Relaxed point defects in Ag2MgGeO4 (I-4)

Each is one defect in a periodic cell, named by the atoms that it adds and removes. Nearby atoms may have rearranged, and its site needn't be the most stable one. Unless it was free, the lattice is the bulk crystal's, which may come from another functional.

One interstitial Co atom (Ag16CoGe8Mg8O32, charge +3, atomic moments summing to 1.9 μB), loosely relaxed in r2SCAN:
65
Lattice="-10.1082 0 0 0 -10.1082 0 -5.0541 -5.0541 8.5989" pbc="T T T"
Ag -5.1 -10.027 0.102
Mg -7.706 -7.564 0.061
Mg -7.7 -2.49 0.093
Ag -5.164 -6.046 0.231
Co -4.81 -3.499 0.274
O -3.287 -8.901 0.971
O -1.595 -6.236 1.03
O -3.171 -3.804 1.048
O -1.537 -1.126 1.089
O -8.504 -8.892 1.214
O -6.949 -6.22 1.245
O -6.792 -1.132 1.151
O -8.53 -3.788 1.265
Ge -2.48 -10.066 2.032
Ge -2.447 -5.093 2.065
Ge -7.617 -10.068 2.202
Ag -10.103 -7.513 2.268
Ge -7.688 -4.981 2.265
Ag -10.165 -2.481 2.335
Ag -4.936 -7.776 2.384
Ag -5.271 -2.378 2.602
O -3.73 -10.887 3.005
O -3.74 -5.89 2.975
O -11.463 -9.238 3.122
O -8.773 -10.918 3.243
O -6.418 -9.242 3.227
O -11.474 -4.244 3.169
O -6.397 -4.183 3.2
O -8.804 -5.862 3.318
Ag -2.448 -7.504 4.134
Ag -2.54 -2.458 4.13
Mg -4.956 -5.033 4.224
Mg -10.167 -10.08 4.29
Mg -4.968 -10.046 4.273
Ag -7.688 -12.588 4.385
Ag -7.615 -7.582 4.439
Mg -10.209 -5.06 4.372
O -5.8 -11.47 5.279
O -5.811 -6.372 5.332
O -10.977 -11.464 5.382
O -9.395 -8.712 5.427
O -4.067 -8.716 5.352
O -4.077 -3.711 5.359
O -9.312 -3.779 5.507
O -11.088 -6.305 5.59
Ag -7.506 -5.041 6.112
Ge -4.991 -12.644 6.338
Ag -7.505 -10.07 6.251
Ge -4.955 -7.551 6.346
Ge -10.125 -12.614 6.415
Ag -12.642 -10.141 6.42
Ge -10.224 -7.556 6.454
Ag -12.657 -4.924 6.743
O -6.227 -13.504 7.274
O -8.845 -11.735 7.345
O -6.172 -8.411 7.306
O -13.998 -11.799 7.435
O -13.928 -6.701 7.41
O -11.292 -13.344 7.554
O -11.313 -8.436 7.637
O -9.093 -6.995 7.743
Ag -5.009 -15.057 8.472
Mg -7.467 -12.625 8.463
Ag -15.079 -10.048 8.478
Mg -7.339 -7.486 8.51

One interstitial Co atom (Ag16CoGe8Mg8O32, charge +1, atomic moments summing to 2 μB), loosely relaxed in r2SCAN:
65
Lattice="-10.1082 0 0 0 -10.1082 0 -5.0541 -5.0541 8.5989" pbc="T T T"
Ag -5.14 -0.05 0.042
Mg -7.654 -7.623 0.085
Ag -5.127 -5.883 0.177
Co -4.771 -3.405 0.152
Mg -7.65 -2.476 0.155
O -1.681 -6.22 0.919
O -3.342 -8.913 0.977
O -3.169 -3.734 0.957
O -1.607 -1.113 1.039
O -6.827 -1.105 1.238
O -8.485 -8.87 1.294
O -6.903 -6.295 1.28
O -8.462 -3.84 1.263
Ge -2.526 -10.083 2.032
Ge -2.497 -5.05 1.956
Ag -5.003 -7.797 2.244
Ag -10.21 -7.487 2.184
Ag -10.152 -2.435 2.23
Ge -7.633 -10.048 2.3
Ge -7.668 -5.056 2.283
Ag -5.242 -2.429 2.518
O -3.782 -5.83 2.893
O -11.472 -4.243 3.037
O -3.741 -10.883 3.054
O -11.496 -9.258 3.107
O -8.801 -10.922 3.306
O -6.425 -9.232 3.319
O -8.841 -5.92 3.283
O -6.465 -4.248 3.306
Ag -2.572 -7.492 4.01
Ag -2.502 -2.492 4.078
Mg -4.956 -5.047 4.223
Mg -10.24 -10.107 4.298
Mg -4.965 -10.06 4.326
Mg -10.25 -5.057 4.267
Ag -7.612 -12.585 4.395
Ag -7.597 -7.534 4.545
O -4.106 -3.701 5.329
O -11.051 -11.453 5.436
O -5.805 -11.438 5.385
O -4.006 -8.761 5.406
O -9.44 -8.707 5.353
O -5.737 -6.407 5.355
O -11.145 -6.328 5.423
O -9.385 -3.763 5.391
Ag -7.554 -5.031 6.11
Ag -7.599 -10.044 6.331
Ge -10.228 -7.496 6.348
Ge -10.168 -12.651 6.393
Ge -4.991 -12.67 6.363
Ge -4.907 -7.591 6.383
Ag -12.602 -10.124 6.687
Ag -12.678 -4.966 6.688
O -6.216 -13.562 7.292
O -8.845 -11.832 7.277
O -6.156 -8.442 7.312
O -13.98 -11.874 7.481
O -13.941 -6.75 7.505
O -9.009 -6.843 7.491
O -11.278 -13.404 7.561
O -11.301 -8.299 7.587
Mg -7.511 -12.682 8.426
Mg -7.369 -7.443 8.408
Ag -15.027 -10.063 8.518
Ag -15.046 -15.05 8.557

One interstitial Co atom (Ag16CoGe8Mg8O32, charge +2, atomic moments summing to 2.9 μB), loosely relaxed in r2SCAN:
65
Lattice="-10.1082 0 0 0 -10.1082 0 -5.0541 -5.0541 8.5989" pbc="T T T"
Ag -5.104 -10.082 0.112
Mg -7.69 -7.577 0.062
Mg -7.71 -2.472 0.117
Ag -5.141 -5.994 0.223
Co -4.819 -3.474 0.259
O -3.285 -8.914 0.963
O -1.615 -6.224 0.989
O -3.18 -3.789 1.038
O -1.558 -1.133 1.079
O -8.493 -8.87 1.238
O -6.93 -6.217 1.231
O -6.809 -1.122 1.18
O -8.514 -3.801 1.265
Ge -2.482 -10.076 2.034
Ge -2.45 -5.085 2.039
Ge -7.617 -10.043 2.228
Ag -4.928 -7.794 2.325
Ag -10.139 -7.49 2.253
Ge -7.684 -4.999 2.267
Ag -10.16 -2.46 2.341
Ag -5.255 -2.364 2.598
O -3.753 -5.88 2.938
O -3.734 -10.873 3.022
O -11.476 -9.258 3.136
O -6.412 -9.217 3.244
O -11.471 -4.261 3.151
O -6.399 -4.194 3.202
O -8.761 -10.897 3.276
O -8.794 -5.867 3.329
Ag -2.459 -7.489 4.097
Ag -2.506 -2.448 4.122
Mg -4.955 -5.042 4.207
Mg -10.185 -10.098 4.296
Mg -4.97 -10.035 4.284
Ag -7.675 -12.599 4.371
Mg -10.209 -5.06 4.359
Ag -7.632 -7.587 4.522
O -5.803 -11.453 5.295
O -5.792 -6.382 5.33
O -4.106 -3.7 5.317
O -10.976 -11.461 5.425
O -9.426 -8.729 5.432
O -4.054 -8.717 5.362
O -9.318 -3.779 5.503
O -11.09 -6.318 5.553
Ag -7.491 -5.029 6.073
Ag -7.516 -10.076 6.249
Ge -4.992 -12.649 6.326
Ge -10.124 -12.629 6.437
Ge -10.249 -7.559 6.441
Ge -4.946 -7.558 6.359
Ag -12.647 -10.135 6.47
Ag -12.671 -4.903 6.71
O -6.222 -13.508 7.268
O -6.179 -8.419 7.299
O -13.985 -11.827 7.428
O -8.836 -11.749 7.352
O -13.949 -6.719 7.448
O -11.259 -13.349 7.596
O -11.331 -8.42 7.646
O -9.102 -7.035 7.734
Ag -15.088 -15.039 8.491
Mg -7.463 -12.643 8.457
Ag -15.041 -10.048 8.469
Mg -7.338 -7.495 8.503
